Relaxed structures: Fddd SrN6(113) on C2/m In2Ge2O7(010)

1 cell of SrN6(113) on 2 of In2Ge2O7(010), with [1-10] along [100]; the film is strained by +2.5% and −3.4% in the plane and +1.3% along its normal. The learned potential PET-MAD placed the film on the substrate, for up to three pairs of terminations. DFT then relaxed up to 6 Å on each side of the interface, with the rest of the substrate held and the rest of the film rigid, and the same atoms of each slab alone.

The interface (20 Ge, 20 In, 72 N, 70 O and 12 Sr atoms), relaxed in r2SCAN+rVV10:
194
Lattice="-1.428 6.5385 0 -9.877 0 0 0 0 53.76" pbc="T T F"
O -9.164 1.854 6.888
O -4.225 1.854 6.888
O -7.083 4.686 6.884
O -2.145 4.686 6.884
In -5.653 3.272 7.099
In -0.715 3.272 7.099
O -7.407 0.001 7.968
O -2.469 0.001 7.968
Ge -8.254 1.478 8.353
Ge -3.316 1.478 8.353
Ge -7.989 5.064 8.352
Ge -3.05 5.064 8.352
O -6.879 2.545 8.649
O -1.941 2.545 8.649
O -9.364 3.999 8.65
O -4.426 3.999 8.65
O -9.211 1.473 9.835
O -4.273 1.473 9.835
O -7.033 5.066 9.835
O -2.095 5.066 9.835
In -5.653 3.271 10.25
In -0.714 3.271 10.25
In -4.939 0.001 11.193
In -0.001 0.001 11.193
O -6.326 1.701 11.477
O -1.387 1.701 11.477
O -9.919 4.838 11.479
O -4.98 4.838 11.479
O -8.661 0.591 12.913
O -3.723 0.591 12.913
Ge -7.331 1.733 12.913
Ge -2.392 1.733 12.913
O -8.122 3.269 12.913
O -3.183 3.269 12.913
Ge -8.913 4.805 12.913
Ge -3.974 4.805 12.913
O -7.582 5.948 12.913
O -2.644 5.948 12.913
O -6.359 1.696 14.377
O -1.421 1.696 14.377
O -9.884 4.842 14.377
O -4.946 4.842 14.377
In -4.938 0 14.617
In 0 0 14.617
In -5.652 3.269 15.612
In -0.714 3.269 15.612
O -9.17 1.573 15.853
O -4.232 1.573 15.853
O -7.073 4.966 15.853
O -2.135 4.966 15.853
O -7.408 0 17.317
O -2.469 0 17.317
Ge -8.199 1.536 17.317
Ge -3.26 1.536 17.317
O -6.869 2.679 17.317
O -1.93 2.679 17.317
O -9.375 3.86 17.317
O -4.436 3.86 17.317
Ge -8.045 5.003 17.317
Ge -3.106 5.003 17.317
O -9.17 1.573 18.781
O -4.232 1.573 18.781
O -7.073 4.966 18.781
O -2.135 4.966 18.781
In -5.652 3.269 19.021
In -0.714 3.269 19.021
In -4.938 0 20.016
In 0 0 20.016
O -6.359 1.696 20.257
O -1.421 1.696 20.257
O -9.884 4.842 20.257
O -4.946 4.842 20.257
O -8.661 0.591 21.721
O -3.723 0.591 21.721
Ge -7.331 1.733 21.721
Ge -2.392 1.733 21.721
O -8.122 3.269 21.721
O -3.183 3.269 21.721
Ge -8.913 4.805 21.721
Ge -3.974 4.805 21.721
O -7.582 5.948 21.721
O -2.644 5.948 21.721
O -6.31 1.71 23.151
O -1.424 1.692 23.177
O -9.916 4.829 23.16
O -4.953 4.844 23.174
In -4.929 0.009 23.433
In -1.433 6.529 23.428
In -5.65 3.275 24.396
In -0.721 3.262 24.407
O -9.207 1.523 24.689
O -7.097 5.033 24.693
O -2.122 5.021 24.735
O -4.21 1.481 24.781
O -6.834 2.451 25.982
O -9.289 3.834 26.032
O -1.961 2.693 26.083
O -4.487 4.012 26.054
Ge -8.291 1.494 26.186
Ge -3.057 5.017 26.22
Ge -8.022 5.072 26.193
Ge -3.242 1.482 26.254
O -9.12 6.408 26.408
O -2.248 0.082 26.569
O -9.293 1.679 27.636
In -5.726 3.205 27.601
O -7.025 4.836 27.59
O -4.178 1.72 27.709
In -10.529 3.364 27.682
O -2.126 4.837 27.71
N -6.771 1.599 28.883
Sr -0.201 0.096 29.262
N -9.539 4.832 29.272
N -1.611 2.426 29.638
N -4.86 3.754 29.62
N -4.466 4.854 29.713
N -4.074 5.94 29.817
N -8.546 5.067 29.859
N -7.1 1.86 29.992
Sr -4.453 1.128 30.136
N -1.815 3.331 30.384
N -7.588 5.338 30.462
N -7.353 2.042 31.11
N -2.022 4.233 31.076
N -9.943 0.746 31.999
N -9.77 1.867 32.303
N -4.645 2.838 32.364
N -5.457 6.21 32.482
N -9.575 2.99 32.581
Sr -7.061 4.015 32.789
N -3.752 2.79 33.12
N -4.537 6.114 33.204
Sr -1.25 4.941 33.531
N -8.682 6.081 33.478
N -7.025 0.622 33.872
N -2.837 2.755 33.855
N -3.637 6.01 33.949
N -6.793 1.703 34.268
N -6.587 4.685 35.311
N -10.222 3.143 35.474
N -6.236 5.767 35.598
N -11.042 6.431 35.641
N -4.467 0.309 35.901
Sr -2.172 1.385 36.012
N -9.463 3.486 36.316
N -8.834 0.193 36.446
Sr -6.264 2.304 36.757
N -3.972 3.38 36.878
N -8.682 3.803 37.136
N -3.628 4.463 37.164
N -8.077 0.518 37.274
N -3.283 5.55 37.455
N -1.649 1.993 38.498
N -5.284 0.451 38.661
N -1.299 3.074 38.784
N -6.105 3.739 38.828
N -0.958 4.155 39.088
Sr -8.54 5.231 39.2
N -4.526 0.794 39.503
N -5.325 4.04 39.633
Sr -2.755 6.15 39.944
N -8.912 0.687 40.065
N -3.745 1.111 40.322
N -8.567 1.771 40.351
N -4.567 4.364 40.461
N -8.223 2.857 40.642
N -8.017 5.839 41.685
N -6.238 0.382 41.971
N -1.236 1.534 41.972
N -2.041 4.792 42.112
N -5.985 1.48 42.286
Sr -3.633 2.626 42.373
N -0.338 1.424 42.711
N -1.099 4.702 42.801
Sr -7.673 3.494 43.261
N -9.29 1.326 43.424
N -5.23 4.504 43.386
N -10.067 4.598 43.528
N -5.061 5.65 43.548
N -3.474 0.255 43.734
N -2.672 3.143 44.873
N -2.629 4.264 45.201
N -7.591 5.394 45.194
N -7.04 2.097 45.469
N -2.564 5.391 45.5
Sr -9.955 6.418 45.517
N -6.64 5.374 45.891
N -6.002 2.002 46.029
Sr -2.701 0.849 46.146
N -4.995 1.891 46.595
N -5.682 5.35 46.55
N -10.185 1.698 46.728
N -10.033 2.879 46.776
N -9.908 4.027 46.842

The strained slab of Fddd SrN6(113) alone (72 N and 12 Sr atoms), relaxed in r2SCAN+rVV10:
84
Lattice="-1.428 6.5385 0 -9.877 0 0 0 0 32" pbc="T T F"
N -4.813 3.551 7.186
N -4.686 4.701 7.213
N -4.546 5.885 7.233
N -9.027 2.199 7.395
N -9.743 5.646 7.447
Sr -0.718 0.18 7.833
N -8.702 5.54 7.95
N -8.076 2.167 8.066
Sr -4.764 1.144 8.427
N -2.274 2.182 8.471
N -7.635 5.437 8.452
N -7.127 2.139 8.77
N -2.22 3.309 8.782
N -2.197 4.43 9.116
N -9.868 0.773 10.285
N -9.694 1.92 10.45
N -4.684 2.914 10.466
N -5.399 6.22 10.492
N -9.516 3.068 10.585
Sr -7.044 4.049 10.672
N -3.764 2.833 11.183
N -4.504 6.112 11.245
N -8.643 6.086 11.506
Sr -1.215 4.946 11.584
N -7.007 0.632 11.897
N -2.817 2.762 11.87
N -3.63 5.994 12.014
N -6.793 1.72 12.29
N -6.587 4.701 13.333
N -10.222 3.16 13.497
N -6.237 5.783 13.62
N -11.043 6.448 13.664
N -4.468 0.326 13.923
Sr -2.173 1.401 14.035
N -9.464 3.503 14.338
N -8.835 0.21 14.468
Sr -6.265 2.32 14.779
N -3.973 3.396 14.9
N -8.683 3.819 15.158
N -3.629 4.48 15.186
N -8.078 0.534 15.296
N -3.284 5.566 15.477
N -1.65 2.009 16.52
N -5.285 0.468 16.684
N -1.3 3.091 16.807
N -6.106 3.755 16.851
N -0.959 4.172 17.11
Sr -8.54 5.248 17.222
N -4.527 0.811 17.525
N -5.325 4.056 17.655
Sr -2.756 6.166 17.966
N -8.913 0.704 18.087
N -3.746 1.127 18.345
N -8.568 1.788 18.373
N -4.568 4.381 18.483
N -8.223 2.874 18.664
N -8.018 5.856 19.707
N -6.239 0.399 19.994
N -1.237 1.55 19.994
N -2.042 4.808 20.134
N -5.986 1.497 20.308
Sr -3.634 2.643 20.395
N -0.339 1.441 20.733
N -1.099 4.718 20.824
Sr -7.674 3.51 21.283
N -9.291 1.342 21.446
N -5.231 4.52 21.408
N -10.068 4.614 21.55
N -5.062 5.666 21.571
N -3.474 0.271 21.757
N -2.673 3.159 22.895
N -2.63 4.281 23.223
N -7.592 5.411 23.216
N -7.04 2.113 23.491
N -2.565 5.408 23.522
Sr -9.956 6.435 23.539
N -6.641 5.391 23.913
N -6.003 2.018 24.051
Sr -2.701 0.865 24.168
N -4.995 1.908 24.618
N -5.683 5.366 24.572
N -10.186 1.715 24.75
N -10.033 2.896 24.799
N -9.909 4.044 24.864
